Relaxed structures: amorphous SiO2/HfO2 with an oxide layer of 75% Zr and 25% W

Each slab has the added oxide between SiO2 below and HfO2 above. Learned potentials melted, quenched and relaxed it. DFT then relaxed only its middle, for up to 12 steps.

A slab (Hf24O114Si24W2Zr6), relaxed in r2SCAN:
170
Lattice="10.5 0 0 0 10.5 0 0 0 30" pbc="T T F"
O 4.976 3.59 5.48
O 7.311 4.863 5.531
O 5.118 6.359 5.54
O 6.064 8.851 5.592
O 5.819 0.955 5.681
O 8.28 0.032 5.812
O 8.697 2.614 5.786
O 0.345 1.408 5.858
O 3.318 1.573 5.958
Si 5.746 4.946 5.996
Si 4.845 2.131 6.232
O 3.46 8.271 6.195
Si 6.719 10.214 6.217
Si 8.514 4.124 6.343
O 9.864 5.05 6.289
Si 5.002 7.804 6.269
Si 9.296 1.217 6.362
Si 1.825 1.175 6.536
O 1.703 10.051 6.541
O 1.164 7.209 6.747
Si 2.095 8.552 7.022
Si 0.31 5.913 7.321
O 5.679 4.941 7.629
O 5.481 2.404 7.742
O 1.847 2.175 7.824
O 7.958 3.794 7.84
O 5.318 7.782 7.87
O 6.62 9.999 7.854
O 9.252 0.925 7.991
O 1.253 4.799 8.053
Si 6.4 3.652 8.313
O 9.771 6.56 8.346
O 2.117 8.838 8.62
Si 1.799 3.466 8.802
Si 5.643 9.071 8.803
O 8.858 8.914 9.02
O 4.357 10.012 9.121
Si 9.042 10.498 9.292
O 3.253 3.948 9.476
Si 9.037 7.371 9.484
O 7.636 6.579 9.725
O 6.402 3.678 9.912
Si 3.001 9.416 9.87
O 0.821 2.99 10.013
O 10.356 0.399 10.165
O 7.754 0.457 10.173
O 6.067 8.507 10.241
O 5.065 5.973 10.314
Si 6.334 6.96 10.617
Si 3.898 4.872 10.659
O 2.533 0.153 10.787
O 9.974 7.329 10.777
Si 0.105 1.843 10.916
O 3.062 8.138 10.871
O 9.113 2.357 11.342
O 2.705 5.614 11.417
Si 6.245 3.533 11.507
Si 7.906 1.279 11.558
O 4.655 3.916 11.829
O 6.505 2.006 11.868
Si 2.658 7.112 12.067
O 6.763 6.983 12.172
O 0.935 1.509 12.252
Si 2.292 0.605 12.354
O 7.179 4.466 12.408
Si 10.095 7.289 12.374
O 1.159 7.186 12.703
O 8.232 0.338 12.804
O 3.443 1.579 12.911
O 9.553 8.707 12.931
O 9.169 6.105 12.967
Si 7.561 5.895 13.092
O 3.651 7.298 13.303
O 2.156 9.847 13.343
Zr 3.948 3.126 14.019
W 8.656 9.697 14.236
O 1.94 3.722 14.334
O 5.663 2.4 14.648
O 7.094 6.08 14.603
Zr 3.043 8.648 14.71
O 6.912 9.638 14.71
O 9.544 0.418 15.147
O 4.699 4.713 15.337
O 9.13 8.326 15.436
O 4.813 7.997 15.718
O 10.021 3.051 15.782
O 3.835 10.227 15.767
W 1.316 3.248 15.968
Zr 5.728 6.234 16.033
O 3.412 2.614 16.147
O 1.84 7.976 16.072
Hf 5.822 9.658 16.433
Hf 5.635 3.029 16.511
O 1.245 1.436 16.695
Hf 9.301 1.472 16.994
O 1.506 4.561 17.055
O 5.288 1.062 17.212
Zr 3.062 0.83 17.31
O 7.498 2.362 17.291
O 6.492 4.803 17.263
O 6.943 7.901 17.255
O 7.706 10.316 17.32
Zr 9.117 8.426 17.412
Hf 2.201 7.605 17.982
O 3.832 6.507 18.088
O 10.03 10.008 18.218
O 0.234 7.051 18.305
O 2.683 9.538 18.292
O 10.058 2.437 18.486
O 5.294 9.643 18.646
O 5.269 2.984 18.719
Hf 6.563 1.104 18.957
Hf 6.779 4.413 19.226
Zr 6.645 8.245 19.341
O 3.102 1.247 19.405
O 6.109 6.329 19.449
O 8.607 7.837 19.416
O 8.652 4.973 19.576
O 7.63 2.578 19.95
O 7.651 10.158 19.986
O 3.007 4.571 20.053
Hf 4.112 6.22 20.141
Hf 10.011 6.387 20.112
O 2.845 7.854 20.11
Hf 3.817 9.737 20.124
Hf 9.582 3.033 20.24
Hf 3.979 2.892 20.3
Hf 9.606 9.89 20.266
O 5.286 1.042 20.676
O 10.418 1.14 20.778
O 5.442 4.441 20.818
O 0.282 4.631 20.79
O 0.145 8.226 20.822
O 5.249 8.284 20.808
O 4.123 2.874 22.415
O 9.374 2.87 22.414
O 4.126 6.367 22.41
O 9.373 6.372 22.41
O 4.123 9.883 22.407
O 9.372 9.882 22.406
O 1.399 2.872 22.613
O 6.649 2.869 22.604
O 1.396 6.369 22.607
O 6.647 6.365 22.611
O 1.396 9.874 22.604
O 6.646 9.868 22.607
Hf 0.28 1.122 22.898
Hf 5.53 1.119 22.896
Hf 0.282 4.619 22.902
Hf 5.531 4.616 22.901
Hf 0.283 8.122 22.894
Hf 5.536 8.117 22.897
Hf 2.867 2.87 24.001
Hf 8.114 2.866 23.997
Hf 2.868 6.369 23.993
Hf 8.119 6.366 23.995
Hf 2.867 9.874 23.991
Hf 8.119 9.871 23.993
O 1.714 1.119 24.425
O 4.157 1.122 24.369
O 6.963 1.119 24.422
O 9.405 1.119 24.371
O 1.718 4.623 24.428
O 4.158 4.621 24.373
O 6.966 4.615 24.426
O 9.406 4.621 24.37
O 1.721 8.122 24.416
O 4.16 8.123 24.363
O 6.971 8.117 24.422
O 9.411 8.123 24.363

A slab (Hf24O114Si24W2Zr6), relaxed in r2SCAN:
170
Lattice="10.5 0 0 0 10.5 0 0 0 31" pbc="T T F"
O 4.485 0.013 5.485
O 4.401 7.62 5.547
O 4.502 2.638 6.031
O 2.312 8.982 6.125
Si 3.951 9.093 6.084
O 3.802 5.15 6.227
Si 5.057 1.201 6.482
O 6.688 1.162 6.647
Si 4.222 6.594 6.828
O 2.048 3.235 6.859
Si 3.596 3.694 6.875
O 0.42 6.954 7.262
Si 1.615 8.083 7.334
O 8.996 0.065 7.534
O 10.227 4.294 7.484
O 4.698 9.013 7.547
O 5.656 6.439 7.571
O 2.917 7.122 7.743
O 8.428 6.353 7.76
Si 7.608 0.792 7.963
O 4.47 0.941 7.999
Si 0.862 3.185 7.959
Si 9.959 5.845 8.001
O 0.477 1.61 8.142
O 0.916 9.347 8.135
Si 10.395 0.1 8.396
O 4.059 3.789 8.423
Si 6.963 6.134 8.463
Si 5.059 10.08 8.695
O 8.03 2.126 8.834
O 6.933 4.547 8.753
O 6.671 10.283 8.862
O 1.39 3.783 9.386
O 10.271 5.845 9.593
Si 7.217 3.24 9.656
O 6.915 7.105 9.759
Si 4.392 3.377 9.918
O 10.053 0.015 9.975
O 5.791 2.568 10.04
O 4.503 9.718 10.154
Si 0.803 4.901 10.406
O 3.226 2.564 10.659
O 4.625 4.761 10.711
O 8.086 3.584 10.962
O 2.025 5.787 10.95
O 8.951 8.357 11.011
Si 7.565 7.527 11.191
O 2.63 8.273 11.271
Si 9.482 9.857 11.334
O 2.513 0.278 11.455
Si 3.564 9.572 11.462
O 0.041 4.258 11.674
O 8.075 0.106 11.754
O 8.001 6.151 11.926
Si 2.77 1.769 11.969
Si 2.585 6.857 11.991
Si 9.144 3.661 12.168
O 6.464 8.17 12.179
Si 4.575 4.955 12.301
O 4.19 6.583 12.403
O 10.495 10.092 12.576
O 9.326 2.127 12.698
O 1.528 2.203 12.911
O 6.015 4.623 12.904
O 4.33 9.55 12.923
Si 8.082 1.067 13.028
O 3.964 1.797 13.081
O 3.358 4.303 13.07
Si 7.372 5.456 13.246
O 6.647 1.681 13.29
O 1.783 6.837 13.379
O 8.558 4.383 13.507
Zr 5.428 7.812 13.873
Zr 0.258 0.957 14.098
Zr 5.234 0.631 14.219
O 6.86 6.527 14.323
O 8.693 0.476 14.433
Zr 2.942 3.043 14.631
Si 2.207 6.349 14.875
O 6.057 9.394 14.919
O 1.741 4.782 15.178
O 3.746 6.784 15.193
O 9.619 2.591 15.443
O 1.546 1.881 15.454
O 0.829 9.994 15.494
O 3.981 1.325 15.582
O 4.396 3.883 15.818
O 1.044 7.011 15.834
O 6.674 1.072 15.977
O 8.5 5.26 16.195
O 8.535 8.248 16.174
W 8.37 1.676 16.349
Zr 10.395 5.104 16.474
O 3.401 9.134 16.456
Hf 2.515 0.385 16.639
Hf 10.438 8.547 16.564
Hf 7.071 9.48 16.798
O 6.141 7.732 16.856
O 8.962 0.178 17.119
Zr 4.211 7.485 17.436
O 5.866 5.22 17.504
W 4.402 4.136 17.595
Hf 7.677 6.452 17.57
O 7.975 2.703 17.74
O 9.945 6.631 17.796
O 2.756 3.198 17.855
O 10.447 3.888 17.943
O 3.305 5.68 18.015
O 1.218 0.895 18.294
O 0.62 8.94 18.343
O 3.594 0.421 18.39
O 5.268 2.792 18.494
O 6.339 10.102 18.622
O 8.194 8.194 18.819
O 3.064 8.178 18.938
Hf 1.146 2.753 18.966
O 7.811 5.327 19.313
O 5.274 7.059 19.254
Hf 5.039 1.01 19.568
Hf 10.196 7.612 19.639
Hf 2.17 9.93 19.64
Hf 8.055 3.155 19.755
Hf 2.992 6.625 20.205
O 7.07 1.351 20.348
O 0.98 5.957 20.271
Hf 7.567 9.578 20.323
O 9.877 2.583 20.36
O 4.285 4.996 20.556
Hf 6.196 5.883 20.578
O 9.492 9.555 20.644
O 1.925 3.252 20.729
O 1.364 8.357 20.76
O 3.964 10.285 20.933
O 4.548 2.235 21.149
O 6.81 3.803 21.063
O 1.515 0.506 21.161
O 7.032 7.966 21.293
O 9.6 7.155 21.548
O 3.903 7.399 21.765
Hf 0.669 2.145 22.039
Hf 3.475 3.8 22.068
Hf 6.159 2.115 22.375
Hf 0.375 5.709 22.381
Hf 0.223 9.134 22.38
O 6.906 0.049 22.538
O 6.738 5.867 22.51
O 2.362 5.419 22.682
Hf 3.265 0.328 22.917
O 10.455 3.753 22.964
Hf 8.127 7.371 22.999
O 10.414 0.585 23.06
O 2.513 2.256 23.09
O 5.147 3.88 23.192
O 1.98 9.383 23.221
O 7.935 2.459 23.255
O 0.893 7.294 23.469
Hf 2.985 7.452 23.473
O 9.07 9.05 23.616
O 4.981 1.071 23.741
O 9.191 5.793 23.705
Hf 8.703 0.709 24.175
Hf 5.789 5.593 24.215
O 4.101 9.184 24.173
Hf 6.021 9.636 24.155
O 6.587 7.664 24.325
Hf 8.827 3.836 24.39
O 4.035 6.324 24.717
O 7.173 4.594 25.189
O 7.261 0.017 25.345
O 9.426 2.18 25.294

A slab (Hf24O114Si24W2Zr6), relaxed in r2SCAN:
170
Lattice="10.5 0 0 0 10.5 0 0 0 30" pbc="T T F"
O 0.985 2.749 5.429
O 1.237 5.369 5.555
O 4.037 5.784 5.626
O 2.121 0.061 5.803
O 10.129 0.573 5.803
O 2.299 7.861 5.78
O 9.185 4.072 6.011
Si 1.067 1.28 6.138
Si 0.334 4.105 6.126
O 6.572 4.59 6.114
Si 2.515 6.272 6.103
O 8.583 8.67 6.108
O 7.373 2.01 6.191
O 6.233 7.219 6.174
Si 5.492 5.781 6.44
Si 7.741 3.559 6.642
O 6.373 9.893 6.647
Si 1.964 9.177 6.678
Si 9.562 9.841 6.716
Si 7.108 8.425 6.807
Si 7.122 0.737 7.206
O 0.416 9.106 7.228
O 8.574 0.166 7.733
O 1.441 1.63 7.707
O 0.587 4.054 7.726
O 2.531 6.176 7.721
O 5.068 5.57 8.001
O 2.905 9.26 8.004
O 7.752 3.458 8.298
O 3.155 3.699 8.271
Si 1.657 3.068 8.443
O 7.347 8.009 8.366
O 6.284 1.317 8.462
Si 3.575 5.255 8.555
Si 7.004 2.485 9.337
Si 3.299 9.307 9.567
O 4.107 7.948 9.848
Si 7.349 7.383 9.883
O 1.321 3.008 9.998
O 6.181 6.287 10.043
O 4.314 10.476 10.091
O 8.155 1.753 10.166
O 3.658 5.492 10.168
O 8.723 6.604 10.236
O 6.02 3.343 10.3
O 9.993 10.278 10.418
O 2.002 9.524 10.487
Si 4.711 6.66 10.608
O 0.383 7.675 11.026
Si 9.157 0.993 11.127
O 6.987 8.457 11.079
Si 0.573 9.285 11.173
O 10.492 4.928 11.305
Si 0.612 3.428 11.381
Si 9.867 6.455 11.386
Si 4.598 0.306 11.657
O 10.124 2.187 11.74
O 5.798 1.366 11.861
Si 5.795 2.979 11.867
O 3.24 1.041 12.225
O 4.994 6.998 12.169
O 8.444 0.384 12.439
Si 6.045 8.253 12.43
O 1.75 3.344 12.539
O 4.363 3.429 12.519
O 5.041 9.532 12.537
O 0.482 9.755 12.733
O 6.99 3.619 12.755
Si 3.068 2.499 12.897
O 9.387 6.734 12.901
O 6.97 8.014 13.731
Zr 9.72 0.196 13.927
O 8.889 2.449 14.376
O 3.056 2.248 14.517
W 7.485 3.467 14.589
Zr 8.593 7.263 14.629
O 7.78 5.3 14.749
O 5.993 2.515 14.941
O 5.266 5.168 15.092
O 9.371 9.173 15.205
O 0.692 0.658 15.304
Zr 4.265 3.596 15.69
O 2.453 4.698 15.716
O 10.236 5.815 15.689
O 3.301 9.507 15.753
Zr 2.603 0.807 16.04
W 0.872 4.77 16.537
O 8.533 0.996 16.57
O 7.55 3.744 16.637
Zr 6.375 5.605 16.624
O 7.742 7.202 16.634
O 0.367 3.087 16.824
Si 3.188 8.372 16.89
Hf 10.108 10.46 16.945
O 4.014 1.896 16.984
O 4.439 7.349 17.024
O 1.666 7.793 16.972
O 4.965 4.241 17.489
O 1.518 0.701 17.78
Zr 8.027 2.272 18.118
O 1.097 5.24 18.261
O 9.747 8.946 18.265
O 3.315 9.169 18.394
O 6.342 1.115 18.592
Hf 8.013 7.747 18.603
O 6.385 6.311 18.702
O 6.297 8.898 18.69
O 9.713 0.999 18.756
Hf 4.784 2.573 18.843
O 2.707 3.143 18.89
O 9.624 6.53 18.882
Hf 0.98 7.433 18.858
Hf 0.832 2.407 19.081
O 9.462 3.47 19.102
Hf 4.687 7.635 19.127
O 2.878 6.624 19.162
O 6.72 3.451 19.261
Hf 2.696 4.845 20.203
O 1.091 9.015 20.157
Hf 2.852 10.143 20.214
Hf 6.346 10.296 20.166
Hf 6.23 5.028 20.326
Hf 9.863 5.061 20.277
O 8.137 8.93 20.339
Hf 9.729 10.139 20.271
O 4.421 1.087 20.412
O 4.498 3.89 20.419
O 1.135 1.036 20.623
O 0.989 3.771 20.612
O 4.529 9.066 20.605
O 8.051 0.948 20.737
O 0.974 6.295 20.726
O 8.038 5.929 20.765
O 4.73 6.367 20.759
O 2.793 5.098 22.367
O 6.302 5.103 22.363
O 9.8 5.103 22.37
O 2.795 10.347 22.366
O 9.805 10.35 22.359
O 6.304 10.35 22.363
O 2.798 2.371 22.565
O 6.3 2.374 22.556
O 9.799 2.377 22.557
O 2.808 7.624 22.562
O 6.307 7.627 22.554
O 9.81 7.624 22.562
Hf 1.046 1.256 22.849
Hf 8.052 1.259 22.845
Hf 4.556 6.51 22.849
Hf 8.056 6.51 22.85
Hf 4.55 1.259 22.851
Hf 1.056 6.507 22.856
Hf 6.301 3.844 23.945
Hf 6.309 9.092 23.946
Hf 9.809 9.095 23.946
Hf 2.798 3.842 23.951
Hf 9.799 3.843 23.951
Hf 2.808 9.092 23.951
O 1.05 5.132 24.327
O 4.549 5.134 24.317
O 8.047 5.135 24.323
O 1.051 10.381 24.32
O 4.553 10.383 24.319
O 8.061 10.383 24.314
O 1.045 2.69 24.377
O 4.553 2.694 24.376
O 8.048 2.693 24.373
O 1.061 7.939 24.383
O 4.563 7.942 24.377
O 8.056 7.943 24.375

A slab (Hf24O114Si24W2Zr6), relaxed in r2SCAN:
170
Lattice="10.5 0 0 0 10.5 0 0 0 30" pbc="T T F"
O 5.09 1.649 5.469
O 2.459 2.173 5.485
O 3.092 10.142 5.452
O 7.808 2.2 5.734
O 2.63 7.328 5.759
Si 3.602 1.123 5.954
O 10.441 2.784 6.049
O 6.095 4.151 5.996
O 2.141 4.635 6.142
O 9.418 0.23 6.213
Si 6.279 2.517 6.186
O 0.182 6.115 6.204
Si 3.26 8.761 6.302
Si 1.507 3.139 6.381
Si 9.194 1.832 6.511
Si 1.749 6.162 6.535
O 4.846 8.746 6.525
O 8.343 5.433 6.641
O 9.32 8.074 6.769
O 6.265 6.781 6.941
Si 6.777 5.261 6.986
Si 9.443 6.507 7.14
O 7.219 9.412 7.064
Si 8.832 9.543 7.165
Si 6.088 8.315 7.432
O 3.617 1.126 7.585
O 6.202 2.205 7.785
O 2.619 8.9 7.78
O 1.699 2.822 7.976
O 8.988 1.961 8.135
O 1.749 6.509 8.142
O 6.53 4.688 8.486
Si 3.077 2.262 8.612
O 4.138 3.494 8.712
O 9.324 9.931 8.664
O 9.465 6.393 8.772
Si 5.746 3.326 8.863
Si 2.61 7.685 8.854
O 5.972 8.357 9.064
O 3.969 6.852 9.168
Si 9.381 0.91 9.358
O 0.292 1.109 10.141
O 2.828 1.589 10.053
O 1.744 8.23 10.066
Si 5.024 7.625 10.154
O 6.075 2.997 10.379
Si 9.389 6.471 10.371
O 8.262 1.04 10.517
O 8.204 5.48 10.855
O 9.011 7.968 10.877
Si 1.632 1.179 11.078
O 5.807 6.612 11.094
O 4.099 8.614 11.095
O 0.204 5.986 11.265
Si 2.489 8.719 11.405
O 1.972 10.193 11.741
Si 7.026 5.894 11.884
Si 7.839 0.762 12.043
Si 5.886 3.096 11.972
O 7.461 9.688 12.206
O 1.594 2.049 12.404
O 4.357 2.985 12.432
Si 8.459 8.4 12.359
O 6.68 1.783 12.491
O 6.458 4.526 12.522
O 1.927 7.688 12.504
W 1.088 6.019 12.921
O 7.648 7.051 12.889
O 1.821 4.441 12.955
O 9.044 1.13 13.123
O 9.702 8.864 13.259
Zr 3.046 2.697 13.82
O 8.819 3.787 14.08
O 10.347 6.067 14.156
O 2.599 6.281 14.291
Si 8.762 2.227 14.406
Zr 0.148 10.274 14.366
O 4.518 1.185 14.622
O 2.068 0.761 14.734
O 3.673 9.084 14.686
O 10.179 1.797 15.149
O 7.464 1.72 15.188
Si 3.461 0.109 15.261
O 3.84 3.889 15.276
O 1.212 8.682 15.275
W 2.938 7.527 15.47
Zr 8.692 5.164 15.607
O 6.8 5.444 15.619
O 9.639 9.973 16.017
O 4.43 6.853 16.165
Zr 5.89 1.194 16.351
Hf 5.107 4.835 16.511
O 3.879 0.125 16.814
O 8.812 3.716 16.894
O 1.9 6.971 16.855
O 6.883 10.141 16.873
Hf 0.069 8.453 17.042
O 6.007 3.133 17.052
O 9.192 6.847 17.1
Hf 10.345 1.467 17.167
O 1.222 2.693 17.615
O 1.059 10.452 17.599
O 3.877 4.986 18.307
O 8.812 1.477 18.483
Hf 7.585 3.196 18.519
O 6.513 5.197 18.454
O 6.234 1.356 18.645
O 1.293 5.198 18.722
O 1.28 8.254 18.694
O 6.748 8.255 18.747
O 3.836 8.422 18.651
Hf 7.592 10.201 18.709
O 9.37 9.157 18.785
Hf 7.961 6.622 18.914
Zr 2.721 10.149 18.865
O 3.379 1.562 18.983
Zr 2.466 3.414 18.992
Hf 2.679 6.71 18.952
O 8.846 4.567 19.408
Hf 5.337 4.993 20.207
O 9.434 6.881 20.237
Hf 5.307 8.424 20.204
Hf 5.042 1.577 20.274
Hf 0.06 5.08 20.264
Hf 0.149 8.55 20.293
O 4.091 3.415 20.445
O 4.155 6.642 20.385
O 4.263 10.184 20.388
O 6.648 3.233 20.475
O 1.297 3.428 20.609
O 1.487 10.063 20.569
O 6.811 10.124 20.614
O 6.718 6.623 20.681
O 1.446 6.806 20.692
O 0.274 1.492 22.318
O 5.523 1.487 22.33
O 0.269 4.988 22.319
O 5.519 4.982 22.332
O 0.271 8.49 22.32
O 5.52 8.478 22.332
O 2.803 1.487 22.514
O 8.051 1.485 22.524
O 2.799 4.991 22.516
O 8.046 4.982 22.532
O 2.8 8.49 22.516
O 8.049 8.484 22.527
Hf 1.685 3.238 22.798
Hf 6.934 3.232 22.819
Hf 1.684 6.739 22.8
Hf 6.934 6.733 22.818
Hf 1.686 10.239 22.8
Hf 6.938 10.234 22.814
Hf 4.269 1.485 23.911
Hf 9.527 1.486 23.909
Hf 4.268 4.987 23.913
Hf 9.526 4.983 23.911
Hf 4.268 8.486 23.913
Hf 9.524 8.485 23.91
O 0.322 3.239 24.276
O 3.122 3.238 24.327
O 5.564 3.233 24.291
O 8.379 3.232 24.344
O 0.32 6.737 24.277
O 3.122 6.74 24.332
O 5.565 6.731 24.291
O 8.38 6.737 24.34
O 0.32 10.241 24.275
O 3.121 10.237 24.335
O 5.564 10.235 24.281
O 8.378 10.237 24.34

A slab (Hf24O114Si24W2Zr6), relaxed in r2SCAN:
170
Lattice="10.5 0 0 0 10.5 0 0 0 30" pbc="T T F"
O 4.387 8.602 5.402
O 2.157 7.042 5.542
O 7.006 9.18 5.567
O 1.742 9.541 5.62
O 4.971 0.527 5.812
O 9.665 8.575 5.83
Si 2.89 8.423 5.978
Si 5.517 9.542 6.119
O 10.315 5.756 6.222
O 10.125 0.453 6.35
O 5.868 2.868 6.257
O 2.182 4.626 6.282
O 7.888 6.806 6.326
O 8.047 4.34 6.426
Si 8.16 8.385 6.401
Si 0.329 9.527 6.44
Si 1.388 6 6.519
O 3.144 2.26 6.565
Si 4.702 1.822 6.723
O 0.4 2.81 6.74
Si 8.85 5.644 6.891
Si 1.938 3.24 7.045
Si 7.188 3.207 7.148
Si 9.874 1.693 7.322
O 8.286 2.009 7.304
O 3.113 8.473 7.595
O 5.635 9.435 7.732
O 8.072 8.752 7.995
O 0.643 9.047 7.978
O 1.496 6.551 8.051
O 4.987 1.571 8.316
O 8.966 5.626 8.514
Si 1.843 8.073 8.519
O 1.97 3.516 8.63
O 6.578 3.609 8.618
O 10.328 1.296 8.806
Si 6.776 9.222 8.859
Si 5.527 2.664 9.4
O 6.197 8.091 9.877
O 7.18 10.434 9.854
Si 2.609 2.994 10.007
O 4.19 3.301 10.041
O 2.181 1.402 10.115
Si 8.82 5.52 10.142
O 2.178 8.216 10.063
Si 0.574 1.001 10.197
O 6.434 2.25 10.636
O 0.368 9.96 10.611
O 7.401 4.947 10.736
O 4.943 5.998 10.713
O 8.938 7.037 10.719
O 9.935 4.59 10.867
Si 5.322 7.543 11.094
Si 6.811 0.797 11.206
O 1.904 3.791 11.209
O 10.439 2.017 11.287
Si 1.323 8.821 11.306
Si 6.098 5.272 11.604
Si 0.363 3.546 11.701
O 5.474 0.284 11.943
O 4.295 8.403 11.867
O 0.617 7.515 11.985
Si 9.518 7.523 12.157
O 7.997 0.977 12.287
O 6.456 6.85 12.322
O 2.054 9.599 12.472
O 9.179 9.036 12.58
O 5.611 4.408 12.814
Zr 3.857 10.214 12.899
O 0.416 3.561 13.304
O 8.83 6.6 13.33
O 2.972 1.328 13.699
Zr 8.938 0.074 13.754
Si 7.316 6.989 13.77
O 7.116 8.507 14.24
O 0.191 0.864 14.5
Zr 1.712 2.569 14.514
O 4.391 9.106 14.56
O 3.069 3.976 14.697
Zr 4.908 4.462 14.765
O 5.59 2.617 14.886
O 6.706 5.97 14.873
O 7.222 0.553 15.036
O 3.478 6.571 15.435
O 9.179 9.659 15.69
Si 6.169 1.5 15.81
O 0.696 6.565 15.936
W 3.833 8.181 15.96
Zr 7.073 9.223 16.121
O 0.855 3.709 16.313
O 2.351 9.323 16.305
Hf 0.341 10.48 16.349
O 5.075 0.427 16.423
O 2.067 1.415 16.591
O 8.914 5.026 16.556
O 8.15 7.602 16.728
O 5.495 7.913 16.697
O 5.413 4.706 16.768
W 0.198 5.307 16.963
Hf 7.08 5.796 16.975
O 9.979 1.624 17.182
O 6.9 2.101 17.151
Zr 3.43 0.281 17.797
Hf 1.336 2.658 18.148
O 10.408 9.465 18.221
O 7.386 9.654 18.205
O 1.744 4.915 18.287
O 3.57 8.795 18.259
Hf 8.69 2.453 18.471
O 3.554 3.033 18.476
O 7.183 4.133 18.548
Hf 8.878 8.146 18.525
O 10.132 3.875 18.587
O 10.151 6.509 18.597
Hf 5.568 2.68 18.695
O 7.368 6.747 18.973
O 1.909 0.837 19.066
O 5.001 0.756 19.106
O 10.014 1.631 19.727
O 7.233 1.717 19.733
O 4.685 6.261 19.747
Hf 3.307 4.771 19.804
Hf 6.7 10.28 19.971
Hf 0.303 10.354 20.011
Hf 0.238 5.193 20.082
Hf 3.494 7.918 20.066
Hf 6.881 5.275 20.156
O 2.079 6.378 20.274
O 5.272 3.83 20.421
O 8.771 9.216 20.41
O 1.648 3.706 20.515
O 8.755 4.551 20.604
O 5.258 8.94 20.57
O 1.805 9.044 20.581
O 0.005 5.11 22.194
O 3.506 5.111 22.196
O 7.008 5.108 22.195
O 0.014 10.361 22.19
O 3.513 10.356 22.191
O 7.007 10.36 22.193
O 0.006 2.585 22.388
O 3.509 2.583 22.382
O 7.004 2.582 22.386
O 0.003 7.834 22.389
O 3.507 7.831 22.392
O 7.011 7.83 22.383
Hf 1.757 3.7 22.674
Hf 5.256 3.702 22.677
Hf 8.755 3.7 22.677
Hf 1.756 8.947 22.674
Hf 5.259 8.948 22.675
Hf 8.756 8.95 22.674
Hf 0.008 1.113 23.775
Hf 3.509 1.112 23.773
Hf 7.005 1.114 23.777
Hf 0.002 6.362 23.78
Hf 3.504 6.362 23.782
Hf 7.007 6.364 23.779
O 1.761 10.317 24.145
O 5.26 10.319 24.148
O 8.761 10.323 24.142
O 1.761 2.258 24.198
O 5.254 2.263 24.204
O 8.755 2.263 24.204
O 1.754 5.066 24.15
O 5.253 5.07 24.151
O 8.754 5.07 24.15
O 1.75 7.509 24.204
O 5.259 7.511 24.202
O 8.752 7.514 24.209
